Relaxed point defects in CdSnIn2N4 (I-42m)

Each is one defect in a periodic cell, named by the atoms that it adds and removes. Nearby atoms may have rearranged, and its site needn't be the most stable one. Unless it was free, the lattice is the bulk crystal's, which may come from another functional.

One interstitial N atom (Cd8In16N33Sn8, charge +3), loosely relaxed in r2SCAN:
65
Lattice="-10.0762 0 0 0 -10.0762 0 -5.0381 -5.0381 9.835" pbc="T T T"
Sn -2.529 -7.571 0.008
Sn -7.564 -2.532 0.007
N -6.398 -8.739 1.227
N -1.341 -8.745 1.225
N -8.734 -6.403 1.23
N -3.714 -6.397 1.223
N -6.39 -3.719 1.226
N -8.74 -1.347 1.222
N -1.742 -3.328 1.425
N -3.325 -1.725 1.416
N -2.537 -2.526 2.091
In -7.569 -10.057 2.453
In -10.054 -7.573 2.456
In -5.081 -7.566 2.453
In -7.565 -5.082 2.455
In -2.411 -9.935 2.614
In -2.644 -5.2 2.606
In -5.199 -2.65 2.615
In -9.936 -2.413 2.608
N -6.235 -11.234 3.67
N -8.888 -8.895 3.685
N -3.902 -8.898 3.671
N -11.233 -6.241 3.671
N -6.244 -6.248 3.686
N -8.896 -3.902 3.67
N -11.201 -11.206 3.752
N -3.93 -3.936 3.753
Sn -5.044 -10.091 4.916
Cd -7.567 -7.571 4.942
Cd -2.531 -7.567 4.918
Sn -10.092 -5.044 4.914
Cd -7.568 -2.529 4.918
Cd -2.529 -2.531 4.916
Sn -10.033 -10.038 4.964
Sn -5.098 -5.104 4.964
N -8.906 -11.291 6.143
N -3.875 -11.262 6.147
N -11.293 -8.911 6.136
N -8.924 -6.213 6.147
N -3.847 -6.232 6.144
N -11.261 -3.877 6.146
N -6.226 -3.845 6.136
N -6.212 -8.926 6.152
In -7.541 -10.155 7.304
In -4.982 -7.599 7.305
In -10.156 -7.542 7.298
In -7.595 -4.982 7.298
In -10.102 -12.594 7.354
In -5.034 -12.623 7.353
In -12.59 -10.104 7.353
In -12.622 -5.035 7.355
N -8.816 -8.814 8.443
N -6.321 -6.321 8.442
N -13.782 -13.782 8.591
N -8.735 -13.779 8.602
N -11.429 -11.431 8.59
N -6.396 -11.436 8.607
N -13.776 -8.741 8.607
N -11.434 -6.401 8.602
Sn -7.569 -7.566 9.375
Cd -10.231 -14.981 9.66
Cd -14.975 -10.237 9.663
Sn -12.604 -12.607 9.812
Cd -10.091 -10.095 9.822
Cd -5.041 -5.044 9.823

One interstitial N atom (Cd8In16N33Sn8, charge -1), loosely relaxed in r2SCAN:
65
Lattice="-10.0762 0 0 0 -10.0762 0 -5.0381 -5.0381 9.835" pbc="T T T"
Cd -10.084 -10.077 0.038
Sn -7.589 -7.584 0.041
Sn -7.581 -2.532 -0.001
N -6.304 -8.746 1.162
N -1.37 -8.716 1.248
N -3.703 -6.376 1.228
N -8.767 -6.329 1.196
N -6.399 -3.695 1.231
N -1.368 -3.678 1.226
N -3.698 -1.354 1.227
N -8.729 -1.349 1.266
In -7.336 -10.209 2.363
In -5.038 -7.559 2.443
In -10.25 -7.333 2.364
In -7.579 -5.035 2.448
In -2.575 -4.988 2.435
In -5.016 -2.556 2.436
In -2.547 -10.079 2.457
In -10.093 -2.537 2.46
N -8.326 -8.599 3.343
N -6.17 -6.157 3.638
N -11.339 -11.328 3.676
N -6.147 -11.331 3.717
N -3.883 -8.905 3.684
N -11.352 -6.113 3.708
N -8.922 -3.875 3.685
N -3.877 -3.855 3.69
N -9.518 -8.714 3.902
Sn -5.03 -10.092 4.932
Cd -2.525 -7.568 4.929
Sn -10.105 -5.023 4.936
Sn -5.024 -5.02 4.925
Cd -7.57 -2.54 4.92
Cd -7.386 -7.376 5.036
Cd -2.578 -2.564 4.976
Sn -10.278 -10.258 5.07
N -6.23 -8.918 6.149
N -8.929 -11.317 6.192
N -3.895 -11.264 6.193
N -11.361 -8.952 6.23
N -8.929 -6.216 6.16
N -3.878 -6.218 6.153
N -11.269 -3.872 6.194
N -6.223 -3.876 6.153
In -10.11 -7.593 7.35
In -10.115 -12.634 7.448
In -5.069 -12.617 7.397
In -7.592 -10.084 7.365
In -5.054 -7.545 7.379
In -12.624 -5.053 7.398
In -7.564 -5.037 7.377
In -12.674 -10.106 7.464
N -13.793 -13.781 8.616
N -8.724 -13.79 8.6
N -11.459 -11.442 8.635
N -6.419 -11.427 8.585
N -13.825 -8.71 8.614
N -8.75 -8.732 8.583
N -11.445 -6.413 8.585
N -6.39 -6.371 8.601
Sn -7.588 -12.594 9.827
Cd -10.097 -10.081 9.825
Cd -5.095 -10.054 9.8
Sn -7.57 -7.554 9.815
Cd -10.054 -5.09 9.777

One interstitial N atom (Cd8In16N33Sn8, charge +2, atomic moments summing to 0.7 μB), loosely relaxed in r2SCAN:
65
Lattice="-10.0762 0 0 0 -10.0762 0 -5.0381 -5.0381 9.835" pbc="T T T"
Cd -0.021 -10.07 0.006
N -6.337 -8.719 1.174
N -1.408 -8.731 1.203
N -8.744 -6.382 1.242
N -3.715 -6.373 1.239
N -6.403 -3.702 1.244
N -1.361 -3.679 1.239
N -8.734 -1.35 1.229
N -3.704 -1.354 1.23
In -7.232 -10.308 2.186
In -10.327 -7.318 2.259
In -2.571 -10.064 2.45
In -2.568 -4.997 2.444
In -5.006 -2.572 2.441
In -5.051 -7.538 2.465
In -7.58 -5.033 2.473
In -10.085 -2.526 2.459
N -8.192 -8.763 3.632
N -11.308 -11.275 3.655
N -6.175 -11.309 3.69
N -3.896 -8.898 3.677
N -9.388 -8.841 3.735
N -11.325 -6.168 3.707
N -6.207 -6.183 3.678
N -8.928 -3.866 3.681
N -3.874 -3.868 3.685
Sn -5.048 -10.075 4.919
Cd -2.568 -7.553 4.928
Sn -10.104 -5.022 4.923
Sn -5.034 -5.014 4.928
Cd -2.582 -2.562 4.948
Cd -7.58 -2.529 4.914
Sn -10.349 -10.292 5.134
Cd -7.32 -7.297 5.226
N -6.234 -3.859 6.147
N -8.93 -11.286 6.184
N -3.895 -11.257 6.158
N -11.344 -8.901 6.217
N -6.202 -8.92 6.193
N -8.947 -6.193 6.183
N -3.89 -6.211 6.163
N -11.281 -3.871 6.165
In -10.132 -12.638 7.421
In -5.074 -12.597 7.382
In -12.688 -10.099 7.44
In -7.586 -10.07 7.386
In -10.104 -7.562 7.396
In -5.029 -7.54 7.416
In -12.629 -5.042 7.386
In -7.563 -5.003 7.396
N -13.804 -13.773 8.599
N -8.757 -13.771 8.586
N -11.459 -11.425 8.608
N -6.418 -11.422 8.592
N -13.816 -8.738 8.624
N -8.754 -8.731 8.595
N -11.455 -6.393 8.6
N -6.403 -6.374 8.593
Sn -12.634 -12.608 9.829
Sn -7.622 -12.577 9.807
Cd -10.102 -10.082 9.83
Cd -5.088 -10.063 9.821
Sn -12.607 -7.598 9.819
Sn -7.569 -7.556 9.823
Cd -10.038 -5.076 9.766

One interstitial Cd atom (Cd9In16N32Sn8, charge +2), relaxed in r2SCAN:
65
Lattice="-10.0762 0 0 0 -10.0762 0 -5.0381 -5.0381 9.835" pbc="T T T"
Cd -10.053 -10.061 0.027
Cd -5.018 -10.059 0.042
Sn -7.552 -7.553 0.045
Cd -10.057 -5.02 0.042
Sn -2.483 -2.485 0.046
N -1.318 -8.721 1.239
Cd -5.016 -5.039 1.152
N -8.709 -1.328 1.235
N -6.364 -8.721 1.269
N -8.717 -6.366 1.269
N -1.317 -3.674 1.27
N -3.671 -1.321 1.27
N -3.548 -6.491 1.413
N -6.471 -3.568 1.389
In -7.577 -10.058 2.467
In -2.46 -10.06 2.47
In -10.055 -7.578 2.468
In -10.054 -2.462 2.467
In -5.007 -7.675 2.563
In -7.667 -5.008 2.555
In -2.368 -5.029 2.562
In -5.03 -2.375 2.554
N -6.169 -6.17 3.622
N -3.864 -3.865 3.628
N -11.223 -11.229 3.72
N -6.26 -11.191 3.736
N -8.885 -8.888 3.72
N -3.775 -8.933 3.744
N -11.182 -6.261 3.741
N -8.923 -3.777 3.739
Sn -5.021 -10.064 4.919
Cd -7.518 -7.527 4.902
Sn -10.052 -5.018 4.919
Sn -5.019 -5.019 4.911
Cd -12.586 -2.517 4.903
Cd -7.556 -12.557 4.995
Sn -10.054 -10.058 4.951
Cd -12.553 -7.559 4.992
N -3.91 -11.301 6.118
N -6.127 -8.825 6.121
N -8.812 -6.129 6.117
N -11.288 -3.911 6.122
N -3.849 -6.188 6.152
N -6.185 -3.853 6.155
N -8.92 -11.194 6.291
N -11.187 -8.927 6.296
In -10.068 -12.764 7.328
In -12.772 -10.073 7.322
In -7.351 -10.046 7.328
In -10.039 -7.343 7.323
In -5.016 -12.626 7.405
In -5.022 -7.491 7.4
In -12.623 -5.015 7.401
In -7.488 -5.021 7.406
N -11.538 -11.537 8.443
Cd -10.069 -10.041 8.353
N -8.574 -8.574 8.442
N -13.754 -13.759 8.644
N -8.702 -13.778 8.62
N -6.337 -11.412 8.62
N -13.779 -8.706 8.615
N -6.354 -6.359 8.644
N -11.408 -6.336 8.615
Sn -7.52 -12.595 9.833
Sn -12.589 -7.526 9.824

One interstitial Sn atom (Cd8In16N32Sn9, charge +4), relaxed in r2SCAN:
65
Lattice="-10.0762 0 0 0 -10.0762 0 -5.0381 -5.0381 9.835" pbc="T T T"
Cd -10.072 -10.078 0.041
Sn -7.577 -7.581 0.04
Sn -2.493 -2.497 0.038
N -6.405 -8.79 1.234
N -1.375 -8.7 1.232
N -8.783 -6.408 1.234
N -1.285 -3.67 1.234
N -8.693 -1.381 1.232
N -3.667 -1.293 1.233
N -3.62 -6.453 1.433
N -6.442 -3.632 1.419
Sn -5.033 -5.043 1.931
In -7.615 -10.087 2.473
In -2.456 -10.071 2.469
In -5.026 -7.896 2.538
In -10.081 -7.619 2.47
In -7.887 -5.028 2.535
In -2.18 -5.048 2.539
In -10.063 -2.46 2.472
In -5.047 -2.189 2.535
N -6.103 -6.105 3.451
N -3.971 -3.973 3.453
N -11.241 -11.247 3.704
N -8.904 -8.91 3.705
N -6.289 -11.169 3.782
N -3.782 -8.995 3.782
N -11.158 -6.294 3.782
N -8.982 -3.786 3.782
Cd -12.575 -12.58 4.914
Cd -7.572 -7.577 4.917
Cd -7.572 -12.58 4.995
Sn -10.075 -10.077 4.955
Sn -5.035 -10.081 4.999
Cd -12.575 -7.577 4.987
Sn -10.072 -5.04 4.998
Sn -5.037 -5.041 5
N -3.892 -11.336 6.148
N -6.174 -8.823 6.146
N -8.816 -6.182 6.148
N -11.329 -3.9 6.146
N -8.922 -11.229 6.228
N -11.226 -8.925 6.224
N -3.857 -6.218 6.165
N -6.211 -3.864 6.168
In -10.095 -12.681 7.318
In -12.675 -10.095 7.32
In -7.47 -10.056 7.318
In -10.056 -7.475 7.319
In -5.038 -12.629 7.432
In -5.033 -7.525 7.429
In -12.627 -5.04 7.43
In -7.523 -5.037 7.432
N -11.508 -11.51 8.528
N -8.64 -8.642 8.527
N -13.779 -13.784 8.649
N -8.746 -13.758 8.595
N -6.393 -11.405 8.595
N -13.756 -8.748 8.594
N -11.403 -6.394 8.593
N -6.366 -6.371 8.648
Cd -10.067 -10.083 8.96
Sn -7.557 -12.594 9.8
Cd -5.035 -10.078 9.795
Sn -12.589 -7.561 9.797
Cd -10.073 -5.039 9.795

One interstitial In atom (Cd8In17N32Sn8, charge +3), loosely relaxed in r2SCAN:
65
Lattice="-10.0762 0 0 0 -10.0762 0 -5.0381 -5.0381 9.835" pbc="T T T"
Sn -2.49 -7.532 0.046
Sn -7.534 -2.488 0.046
Cd -5.008 -10.052 0.101
Cd -10.05 -10.048 0.076
Sn -7.553 -7.557 0.114
Cd -10.045 -5.013 0.101
Sn -2.465 -2.469 0.112
In -5.009 -5.012 0.44
N -6.334 -8.702 1.304
N -1.332 -8.691 1.282
N -3.667 -6.356 1.323
N -8.696 -6.341 1.304
N -6.352 -3.67 1.321
N -1.322 -3.689 1.303
N -8.692 -1.332 1.282
N -3.681 -1.326 1.303
In -7.517 -10.061 2.481
In -2.504 -10.038 2.482
In -10.06 -7.519 2.48
In -10.039 -2.506 2.482
In -5.023 -7.566 2.567
In -7.567 -5.024 2.567
In -2.455 -5.001 2.567
In -4.997 -2.454 2.567
N -11.251 -11.252 3.671
N -6.211 -11.219 3.736
N -3.811 -8.883 3.736
N -8.847 -8.849 3.669
N -11.215 -6.213 3.736
N -6.179 -6.179 3.724
N -8.881 -3.813 3.737
N -3.842 -3.844 3.723
Sn -10.048 -10.051 4.782
Sn -5.012 -10.049 4.93
Sn -10.051 -5.012 4.93
Cd -12.57 -12.569 4.952
Cd -7.493 -12.605 4.96
Cd -12.598 -7.5 4.963
Cd -7.531 -7.53 4.95
Sn -5.01 -5.011 4.963
N -3.889 -11.267 6.171
N -8.868 -11.231 6.17
N -11.224 -8.875 6.175
N -6.133 -8.828 6.169
N -3.845 -6.177 6.206
N -8.832 -6.134 6.171
N -11.27 -3.89 6.169
N -6.174 -3.849 6.209
In -10.044 -12.809 7.41
In -5.005 -12.616 7.437
In -7.288 -10.057 7.409
In -12.801 -10.042 7.412
In -5.016 -7.481 7.436
In -10.056 -7.296 7.413
In -12.617 -5.007 7.436
In -7.482 -5.017 7.436
Cd -10.042 -10.057 7.626
N -8.677 -13.786 8.677
N -13.729 -13.731 8.675
N -11.382 -11.38 8.743
N -6.311 -11.421 8.678
N -13.784 -8.678 8.676
N -8.721 -8.718 8.745
N -6.367 -6.369 8.673
N -11.42 -6.313 8.677

N in place of one Cd atom (Cd7In16N33Sn8, charge +1), loosely relaxed in r2SCAN:
64
Lattice="-10.0762 0 0 0 -10.0762 0 -5.0381 -5.0381 9.835" pbc="T T T"
Cd -5.076 -10.074 0.002
Sn -2.521 -7.561 0.017
Cd -5.066 -5.052 0.006
Cd -0.001 -5.066 0.003
Sn -7.573 -2.508 0.009
Sn -2.69 -2.681 0.217
N -6.401 -8.728 1.22
N -8.737 -6.398 1.218
N -3.713 -6.365 1.222
N -6.383 -3.701 1.221
N -8.742 -1.398 1.248
N -1.424 -8.718 1.27
N -1.338 -3.732 1.282
N -3.737 -1.328 1.282
In -7.627 -10.07 2.383
In -10.084 -7.615 2.385
In -5.055 -7.562 2.435
In -7.573 -5.053 2.433
In -2.503 -10.058 2.478
In -2.54 -5.104 2.507
In -10.069 -2.491 2.466
In -5.117 -2.528 2.506
N -11.262 -11.258 3.697
N -6.256 -11.218 3.66
N -8.91 -8.901 3.667
N -3.884 -8.889 3.68
N -11.225 -6.24 3.662
N -6.227 -6.219 3.664
N -8.896 -3.871 3.669
N -3.88 -3.867 3.674
Cd -7.589 -12.55 4.876
Sn -10.072 -10.069 4.909
Sn -5.054 -10.083 4.885
Cd -12.554 -7.579 4.869
Cd -7.573 -7.561 4.88
Sn -10.09 -5.033 4.882
Sn -5.06 -5.047 4.891
Cd -2.537 -2.526 4.931
N -3.887 -11.228 6.139
N -3.849 -6.195 6.123
N -11.24 -3.875 6.138
N -6.206 -3.843 6.129
N -8.906 -11.231 6.169
N -11.236 -8.897 6.163
N -6.225 -8.886 6.152
N -8.895 -6.209 6.15
In -4.806 -7.717 7.173
In -7.722 -4.8 7.185
In -10.122 -12.567 7.365
In -5.028 -12.592 7.401
In -12.574 -10.113 7.358
In -7.541 -10.085 7.382
In -10.098 -7.527 7.374
In -12.607 -5.012 7.398
N -13.721 -13.712 8.499
N -8.767 -13.749 8.609
N -11.414 -11.405 8.606
N -6.399 -11.428 8.596
N -13.756 -8.758 8.603
N -8.683 -8.667 8.565
N -11.439 -6.388 8.59
N -6.091 -6.136 8.942
N -5.418 -5.419 9.54
Sn -12.622 -12.615 9.805

N in place of one Cd atom (Cd7In16N33Sn8, charge +3), loosely relaxed in r2SCAN:
64
Lattice="-10.0762 0 0 0 -10.0762 0 -5.0381 -5.0381 9.835" pbc="T T T"
Cd -0.017 -5.065 0.013
Cd -5.06 -0.017 0.01
Sn -2.504 -2.508 0.13
N -0.41 -0.395 0.347
N -0.989 -9.355 0.913
N -9.389 -0.966 0.911
N -6.403 -8.732 1.198
N -3.564 -6.501 1.212
N -8.73 -6.408 1.2
N -6.495 -3.578 1.21
N -1.331 -3.723 1.281
N -3.722 -1.338 1.279
In -9.957 -7.602 2.445
In -5.032 -7.569 2.405
In -7.57 -5.036 2.407
In -7.596 -9.951 2.452
In -2.498 -5.102 2.481
In -5.1 -2.505 2.479
In -2.557 -10.176 2.556
In -10.176 -2.557 2.564
N -6.278 -11.188 3.642
N -3.838 -8.876 3.648
N -11.184 -6.287 3.643
N -6.208 -6.213 3.604
N -3.874 -3.881 3.625
N -8.899 -8.9 3.736
N -8.873 -3.844 3.651
N -11.246 -11.245 3.754
Cd -7.555 -12.569 4.937
Sn -5.056 -10.027 4.904
Cd -12.571 -7.557 4.934
Cd -7.519 -7.518 4.927
Sn -10.024 -5.062 4.905
Sn -5.05 -5.05 4.871
Sn -10.063 -10.062 4.983
Cd -2.563 -2.565 4.958
N -3.878 -11.215 6.108
N -3.866 -6.194 6.127
N -11.215 -3.886 6.105
N -6.191 -3.869 6.127
N -8.877 -11.232 6.196
N -11.233 -8.875 6.198
N -6.188 -8.831 6.2
N -8.831 -6.195 6.204
In -10.099 -12.587 7.358
In -4.99 -12.617 7.357
In -12.589 -10.096 7.359
In -7.521 -10.057 7.392
In -10.055 -7.524 7.395
In -4.958 -7.508 7.383
In -12.616 -4.988 7.357
In -7.512 -4.955 7.385
N -13.712 -13.714 8.51
N -8.769 -13.809 8.58
N -6.35 -11.454 8.578
N -11.363 -11.361 8.625
N -13.815 -8.764 8.584
N -8.63 -8.634 8.614
N -11.457 -6.353 8.581
N -6.102 -6.084 9.106
Sn -7.517 -12.681 9.716
Sn -12.671 -7.529 9.716
Sn -12.6 -12.601 9.764
Cd -10.026 -10.038 9.827

N in place of one Cd atom (Cd7In16N33Sn8, charge -1), loosely relaxed in r2SCAN:
64
Lattice="-10.0762 0 0 0 -10.0762 0 -5.0381 -5.0381 9.835" pbc="T T T"
Cd -4.956 -5.019 0.007
Cd -0.017 -5.035 0.006
Cd -5.054 -0.007 0.009
Sn -7.524 -2.528 0.055
Sn -2.555 -2.469 0.124
N -1.385 -9.197 0.805
N -6.363 -8.709 1.231
N -8.739 -6.419 1.193
N -3.61 -6.443 1.244
N -6.338 -3.763 1.251
N -1.338 -3.673 1.268
N -8.617 -1.433 1.34
N -3.811 -1.384 1.322
In -10.051 -7.687 2.321
In -7.543 -10.083 2.426
In -7.561 -5.081 2.443
In -2.573 -10.175 2.496
In -5.021 -7.566 2.453
In -2.486 -5.059 2.476
In -10.022 -2.501 2.46
In -5.111 -2.559 2.555
N -8.904 -8.912 3.647
N -11.21 -6.324 3.592
N -11.244 -11.265 3.69
N -6.202 -11.194 3.749
N -3.83 -8.891 3.673
N -6.198 -6.235 3.672
N -8.877 -3.905 3.679
N -3.855 -3.906 3.698
Cd -7.568 -12.578 4.91
Sn -10.08 -10.058 4.909
Cd -12.581 -7.552 4.938
Cd -7.544 -7.583 4.898
Sn -10.058 -5.11 4.86
Sn -5.041 -5.067 4.931
Cd -12.604 -2.539 4.947
Sn -5.022 -10.013 4.968
N -11.224 -3.931 6.086
N -6.203 -3.858 6.146
N -8.891 -11.213 6.152
N -3.851 -11.214 6.16
N -11.236 -8.89 6.167
N -6.166 -8.8 6.243
N -8.873 -6.244 6.153
N -3.865 -6.214 6.189
In -10.147 -12.565 7.294
In -7.626 -4.946 7.307
In -4.984 -12.629 7.39
In -12.596 -10.048 7.4
In -7.524 -10.048 7.371
In -10.06 -7.562 7.393
In -12.563 -5.047 7.402
In -5.01 -7.437 7.523
N -13.58 -13.642 8.447
N -8.827 -13.753 8.529
N -6.373 -11.443 8.573
N -11.345 -11.34 8.607
N -13.774 -8.706 8.644
N -8.638 -8.662 8.609
N -11.401 -6.413 8.611
N -6.411 -5.922 9
N -5.757 -14.981 9.683
Sn -7.615 -12.61 9.717
Sn -12.542 -12.579 9.787

N in place of one Cd atom (Cd7In16N33Sn8, charge +2, atomic moments summing to 0.7 μB), loosely relaxed in r2SCAN:
64
Lattice="-10.0762 0 0 0 -10.0762 0 -5.0381 -5.0381 9.835" pbc="T T T"
Sn -7.559 -2.511 0.003
Sn -2.737 -2.745 0.22
N -6.392 -8.726 1.221
N -8.729 -6.387 1.213
N -3.696 -6.38 1.225
N -6.361 -3.713 1.207
N -1.336 -3.737 1.267
N -8.69 -1.421 1.276
N -3.738 -1.333 1.251
N -1.519 -8.598 1.353
In -7.599 -10.073 2.393
In -10.031 -7.564 2.436
In -5.063 -7.564 2.437
In -7.565 -5.041 2.428
In -2.546 -10.112 2.51
In -2.537 -5.097 2.511
In -10.061 -2.506 2.461
In -5.115 -2.534 2.5
N -11.259 -11.269 3.683
N -6.243 -11.219 3.661
N -8.904 -8.91 3.666
N -3.88 -8.886 3.675
N -11.242 -6.258 3.667
N -6.219 -6.21 3.654
N -8.904 -3.886 3.667
N -3.87 -3.862 3.668
Cd -7.584 -12.56 4.862
Sn -10.08 -10.075 4.9
Sn -5.044 -10.097 4.886
Cd -12.57 -7.579 4.897
Cd -7.56 -7.557 4.871
Sn -10.102 -5.043 4.879
Sn -5.053 -5.044 4.885
Cd -2.533 -2.531 4.936
N -8.915 -11.252 6.142
N -3.875 -11.232 6.141
N -6.222 -8.889 6.131
N -8.905 -6.229 6.128
N -3.855 -6.179 6.134
N -11.254 -3.895 6.136
N -6.183 -3.835 6.12
N -11.246 -8.911 6.154
In -7.732 -4.805 7.14
In -4.814 -7.721 7.175
In -10.138 -12.576 7.34
In -7.548 -10.095 7.33
In -5.002 -12.605 7.393
In -12.576 -10.114 7.365
In -10.109 -7.536 7.354
In -12.617 -5.009 7.417
N -8.698 -8.7 8.528
N -8.774 -13.769 8.586
N -13.76 -13.748 8.565
N -11.41 -11.413 8.608
N -6.387 -11.415 8.561
N -13.766 -8.756 8.612
N -11.433 -6.395 8.583
N -6.024 -5.985 9.046
N -5.395 -5.313 9.708
Sn -12.624 -12.625 9.803
Sn -7.597 -12.551 9.76
Cd -10.104 -10.105 9.824
Cd -5.041 -10.105 9.826
Cd -10.124 -5.039 9.823

N in place of one Cd atom (Cd7In16N33Sn8, charge +4, atomic moments summing to 0.7 μB), loosely relaxed in r2SCAN:
64
Lattice="-10.0762 0 0 0 -10.0762 0 -5.0381 -5.0381 9.835" pbc="T T T"
Sn -7.502 -7.504 0.023
Cd -0.024 -5.063 0.017
Cd -4.985 -5.001 0.002
Cd -5.056 -0.025 0.013
Sn -2.508 -2.511 0.13
N -0.4 -0.381 0.314
N -0.971 -9.337 0.876
N -9.376 -0.943 0.873
N -6.392 -8.747 1.222
N -3.573 -6.502 1.214
N -8.744 -6.4 1.224
N -6.491 -3.588 1.212
N -1.332 -3.722 1.279
N -3.72 -1.338 1.278
In -5.017 -7.57 2.433
In -7.57 -5.022 2.435
In -2.551 -10.175 2.545
In -7.594 -9.961 2.478
In -9.969 -7.603 2.467
In -2.503 -5.1 2.479
In -5.095 -2.509 2.479
In -10.181 -2.555 2.556
N -11.197 -6.284 3.649
N -6.211 -6.216 3.615
N -3.877 -3.885 3.63
N -11.246 -11.243 3.745
N -6.272 -11.199 3.651
N -8.903 -8.903 3.743
N -3.83 -8.887 3.657
N -8.888 -3.84 3.656
Cd -7.57 -12.571 4.932
Sn -5.057 -10.029 4.904
Cd -12.571 -7.569 4.936
Cd -7.523 -7.522 4.937
Sn -10.029 -5.064 4.904
Sn -5.052 -5.051 4.876
Cd -2.563 -2.564 4.939
Sn -10.069 -10.067 4.984
N -3.874 -11.222 6.112
N -3.88 -6.205 6.137
N -11.224 -3.883 6.11
N -6.202 -3.879 6.133
N -8.884 -11.235 6.199
N -11.235 -8.882 6.203
N -6.192 -8.843 6.201
N -8.844 -6.197 6.204
In -5.067 -12.559 7.299
In -12.562 -5.065 7.3
In -10.089 -12.595 7.355
In -12.594 -10.088 7.359
In -7.534 -10.057 7.395
In -10.053 -7.536 7.398
In -4.968 -7.526 7.389
In -7.529 -4.964 7.388
N -13.582 -13.581 8.389
N -8.779 -13.814 8.582
N -6.361 -11.455 8.592
N -11.379 -11.38 8.612
N -13.818 -8.775 8.587
N -8.636 -8.639 8.618
N -11.458 -6.364 8.595
N -6.098 -6.079 9.084
Sn -7.529 -12.69 9.723
Sn -12.677 -7.543 9.724

N in place of one Sn atom (Cd8In16N33Sn7, charge +1), loosely relaxed in r2SCAN:
64
Lattice="-10.0762 0 0 0 -10.0762 0 -5.0381 -5.0381 9.835" pbc="T T T"
Cd -5.002 -10.03 0.032
Sn -7.568 -7.574 0.003
Cd -0.061 -5.091 0.033
Sn -2.517 -2.524 0.003
N -1.371 -8.726 1.183
N -3.71 -6.384 1.245
N -8.75 -1.342 1.239
N -6.42 -8.727 1.299
N -8.777 -6.48 1.308
N -6.397 -3.697 1.256
N -1.365 -3.673 1.299
N -3.616 -1.317 1.306
In -7.529 -10.152 2.448
In -10.015 -2.567 2.449
In -5.01 -2.531 2.45
In -2.417 -10.031 2.53
In -10.146 -7.676 2.529
In -5.027 -7.565 2.488
In -7.562 -5.085 2.451
In -2.53 -5.067 2.487
N -6.198 -11.269 3.69
N -3.833 -8.917 3.686
N -11.254 -6.258 3.686
N -6.239 -6.249 3.711
N -8.898 -3.898 3.691
N -3.849 -3.856 3.709
N -10.813 -11.054 3.892
N -9.127 -9.352 3.9
N -9.739 -10.43 4.502
Cd -7.524 -2.569 4.848
Sn -5.014 -10.081 4.912
Sn -10.087 -5.081 4.912
Sn -5.057 -5.038 4.938
Cd -12.577 -12.563 4.964
Cd -12.577 -7.594 5.006
Cd -7.611 -7.596 4.966
N -9.182 -10.987 5.643
N -6.206 -8.901 6.116
N -11.269 -3.888 6.114
N -3.855 -11.249 6.154
N -11.318 -8.853 6.236
N -8.921 -6.239 6.156
N -3.897 -6.196 6.185
N -6.245 -3.847 6.163
In -10.176 -12.504 7.231
In -7.664 -9.993 7.236
In -5.066 -12.568 7.371
In -12.598 -10.008 7.373
In -10.163 -7.574 7.374
In -5.052 -7.563 7.395
In -12.606 -5.041 7.394
In -7.601 -5.028 7.37
N -8.803 -13.673 8.495
N -6.495 -11.367 8.497
N -13.793 -13.748 8.587
N -11.444 -11.417 8.59
N -8.753 -8.725 8.592
N -6.42 -6.375 8.587
N -13.85 -8.75 8.678
N -11.419 -6.319 8.677
Sn -7.608 -12.563 9.787
Cd -10.092 -10.078 9.832
Sn -12.604 -7.563 9.831
Cd -5.048 -5.044 9.799

N in place of one Sn atom (Cd8In16N33Sn7, charge +2, atomic moments summing to 0.7 μB), loosely relaxed in r2SCAN:
64
Lattice="-10.0762 0 0 0 -10.0762 0 -5.0381 -5.0381 9.835" pbc="T T T"
Cd -5 -10.033 0.033
Sn -7.567 -7.587 0.006
Cd -0.059 -5.093 0.033
Cd -5.048 -5.046 0.012
Sn -7.565 -2.527 0.007
Sn -2.506 -2.526 0.006
N -1.364 -8.731 1.172
N -3.702 -6.392 1.241
N -8.753 -1.341 1.244
N -6.419 -8.743 1.295
N -8.767 -6.472 1.297
N -6.395 -3.699 1.254
N -1.351 -3.674 1.294
N -3.622 -1.326 1.296
In -7.536 -10.15 2.457
In -2.425 -10.032 2.503
In -10.139 -7.67 2.502
In -5.029 -7.569 2.475
In -7.561 -5.081 2.453
In -2.525 -5.066 2.473
In -10.02 -2.558 2.458
In -5.013 -2.532 2.452
N -6.206 -11.271 3.694
N -3.834 -8.927 3.674
N -11.242 -6.26 3.672
N -6.234 -6.251 3.701
N -8.898 -3.889 3.695
N -3.842 -3.859 3.699
N -10.841 -11.027 3.913
N -9.145 -9.331 3.914
N -9.766 -10.405 4.522
Cd -7.527 -2.567 4.85
Cd -12.563 -12.576 4.946
Sn -5.012 -10.087 4.905
Cd -7.594 -7.607 4.947
Cd -2.556 -7.538 4.925
Sn -10.082 -5.084 4.905
Sn -5.053 -5.04 4.925
N -9.218 -10.954 5.673
N -3.85 -11.267 6.139
N -6.197 -8.907 6.111
N -8.903 -6.245 6.14
N -11.264 -3.898 6.11
N -3.892 -6.202 6.177
N -6.239 -3.855 6.151
N -11.482 -8.689 6.396
In -10.164 -12.537 7.241
In -7.636 -10.007 7.24
In -5.064 -12.586 7.363
In -12.659 -10.099 7.436
In -5.056 -7.563 7.385
In -10.071 -7.513 7.438
In -12.607 -5.038 7.385
In -7.584 -5.03 7.363
N -8.792 -13.691 8.495
N -6.479 -11.377 8.496
N -13.786 -13.754 8.582
N -11.424 -11.433 8.596
N -8.736 -8.746 8.597
N -6.415 -6.383 8.582
N -13.834 -8.744 8.662
N -11.424 -6.335 8.662
Sn -7.602 -12.568 9.782
Cd -5.045 -5.047 9.793
